Relaxed surfaces of Na2Si6O13 (Aea2)

Miller indices refer to the conventional cell with roughly a = 6.7 Å, b = 35.9 Å, c = 5.0 Å. A slab's termination, or an adsorbate's site, needn't be the most stable one. Unless it was free, the lattice is the bulk crystal's, which may come from another functional.

A (340) slab (20 Na, 130 O and 60 Si atoms), relaxed in r2SCAN with the first 101 atoms held:
210
Lattice="4.9612 0 0 -2.4806 55.499 0 0 0 28.4008" pbc="T T F"
Na 2.316 31.061 11.636
O 1.686 8.707 11.738
O -0.308 12.273 11.749
Si 2.723 2.88 11.836
Si 0.243 24.218 11.829
O -0.034 41.299 11.832
O 2.173 14.825 11.915
O -0.795 18.391 11.927
Na 2.316 51.536 12.028
Si 0.154 8.603 12.243
O -0.929 48.54 12.194
O -0.308 51.906 12.244
O 4.259 2.915 12.327
Na -0.164 14.599 12.279
O 1.552 34.262 12.294
Si 0.243 42.823 12.253
O -0.199 54.621 12.335
O -0.076 25.636 12.517
O 1.686 18.591 12.729
Si 0.154 27.217 12.701
Si -0.005 34.605 12.712
O -0.199 36.219 12.728
O -0.076 38.843 12.683
O 1.779 43.022 12.703
Si 2.476 48.433 12.724
O -0.034 23.068 12.914
O 1.779 3.113 13.125
O -0.076 7.293 13.145
O -0.199 9.917 13.1
Si -0.005 11.531 13.116
Si 0.154 18.919 13.127
O 1.686 27.545 13.099
Si -0.005 53.202 13.104
O -0.076 20.499 13.311
O 1.552 11.873 13.534
Na -0.164 31.536 13.549
O -0.702 43.221 13.501
O 2.282 47.013 13.493
Si 0.243 3.312 13.575
Si 0.154 37.532 13.585
O 2.173 49.728 13.584
O 1.552 53.094 13.634
Na -0.164 50.098 13.8
O -0.795 27.744 13.901
O 2.173 31.31 13.913
O -0.034 4.837 13.996
Si 0.243 21.917 13.999
Si 2.723 43.255 13.992
O -0.308 33.862 14.079
O 1.686 37.429 14.09
Na 2.316 15.074 14.192
Si 0.243 6.361 14.417
O 4.032 12.078 14.358
O -0.308 15.444 14.408
Si 2.634 27.64 14.407
Na 2.316 33.636 14.443
O -0.199 18.159 14.499
O 1.779 21.952 14.49
O -0.929 53.299 14.458
O 2.405 44.673 14.681
O -0.076 2.381 14.847
O 1.779 6.561 14.867
Si 2.476 11.971 14.888
O -0.795 37.628 14.893
Si 2.634 46.254 14.865
Si 2.476 53.642 14.876
O 2.282 55.256 14.891
O 2.446 42.105 15.078
Si -0.005 16.74 15.268
O -0.702 22.15 15.289
O 2.405 26.33 15.309
O 2.282 28.954 15.264
Si 2.476 30.568 15.28
Si 2.634 37.956 15.291
O -0.795 46.582 15.263
O 2.405 39.536 15.475
Si 0.154 1.07 15.749
O 4.259 6.759 15.665
O 2.282 10.551 15.656
O 2.173 13.266 15.748
Si 2.723 22.349 15.739
O -0.929 30.91 15.698
Na 2.316 50.573 15.713
O 1.552 16.632 15.798
Na -0.164 13.636 15.964
O 1.686 46.781 16.065
O -0.308 50.348 16.077
Si 2.723 6.793 16.156
O 2.446 23.874 16.16
Si 2.723 40.955 16.163
O 2.173 52.899 16.242
O 1.686 0.967 16.254
Na -0.164 34.111 16.356
O 1.552 31.115 16.522
O 4.032 16.837 16.622
Si 2.723 25.398 16.581
O 2.173 34.481 16.572
Si 0.154 46.678 16.571
Na -0.164 52.673 16.606
O 2.282 37.196 16.663
O -0.702 40.989 16.654
O -0.569 26.08 7.352
O 2.067 30.165 7.641
Na 2.266 32.216 7.675
Si 3.127 26.205 8.173
O 2.36 27.553 8.546
O -0.216 12.77 8.701
Si 2.486 29.183 8.775
O -0.496 20.54 8.855
O 2.429 24.949 8.921
Na 0.019 10.158 8.97
O 2.283 9.343 9.24
O 4.492 5.113 9.302
Si 0.039 14.156 9.274
O -0.932 29.48 9.285
O 1.462 14.879 9.359
O 1.81 45.019 9.437
Si 3.181 20.877 9.585
O 2.468 22.313 9.634
O -0.341 49.1 9.673
O 2.152 33.009 9.912
Na -0.181 51.169 9.863
Si 3.181 5.329 10.033
O 3.959 15.129 9.998
Na -0.138 32.319 10.006
Si 2.725 23.862 10.076
O 2.425 6.714 10.244
O 1.587 29.451 10.156
O 1.493 54.686 10.219
Si 0.579 45.164 10.308
Si 2.606 8.369 10.42
Si 2.432 15.539 10.533
O 2.322 17.154 10.534
O 2.399 19.833 10.529
O -0.698 23.997 10.541
Si 0.013 29.402 10.596
O -0.179 46.506 10.713
O 2.445 4.111 10.818
O 4.173 8.556 10.928
Si 2.477 34.201 10.924
O 1.884 39.507 10.87
Si -0.003 48.158 10.865
O 2.506 1.421 11.133
O -0.069 43.884 11.074
Si 0.515 55.401 11.14
Na 2.38 12.315 11.275
O 1.78 24.177 11.345
O -0.246 27.979 11.343
Si 2.636 18.491 11.422
O -0.923 34.048 11.439
O 1.529 48.391 11.414
O -0.246 30.702 11.507
Si 0.667 39.866 11.695
Si 3.01 9.768 16.841
O 2.505 8.253 16.851
O 2.395 21.355 16.951
Si -0.001 30.957 17.043
O 4.17 1.118 17.062
Si 2.479 17.081 17.113
O -0.733 25.722 17.072
O 2.445 5.574 17.182
O 2.282 18.698 17.261
O 1.776 41.165 17.446
O -0.077 45.31 17.439
Si 2.513 35.781 17.452
O -0.173 48.008 17.454
Si -0.053 49.621 17.459
Si 2.604 1.324 17.57
O 2.426 2.979 17.712
O 4.018 10.468 17.74
O -0.142 29.428 17.662
O 1.758 25.834 17.81
O -0.861 35.729 17.842
Si 3.191 4.353 17.949
Si 0.242 41.246 17.941
Si 2.624 20.098 17.983
O -0.349 32.154 18.008
O 1.479 50.012 17.984
Na 2.354 32.87 18.112
Na 2.301 14.052 18.168
O 2.131 16.122 18.306
Si 0.243 25.852 18.352
O -0.014 42.804 18.394
Si 0.702 44.243 18.375
O -0.797 20.133 18.453
O -1.024 50.279 18.627
O 4.511 4.552 18.668
Si 2.504 50.979 18.747
O 2.277 0.395 18.782
O 1.598 35.797 18.775
O -0.068 40.082 19.017
O 2.018 44.587 19.043
O 0.03 27.295 19.133
Na -2.463 55.13 19.054
O 1.67 20.351 19.247
Si 0.055 28.879 19.15
Si 0.023 35.853 19.261
O -0.07 24.667 19.373
O 2.225 52.344 19.351
Si 0.134 20.52 19.735
O -0.191 37.469 19.651
Si 0.601 38.841 19.845
O -0.067 22.159 19.938
Si 0.693 23.511 20.222
O -0.328 34.671 20.216
O 0.23 29.864 20.303
Na -0.168 32.489 20.37
O 1.897 39.054 20.602
O 1.971 23.822 20.973
O -0.236 19.715 21.051
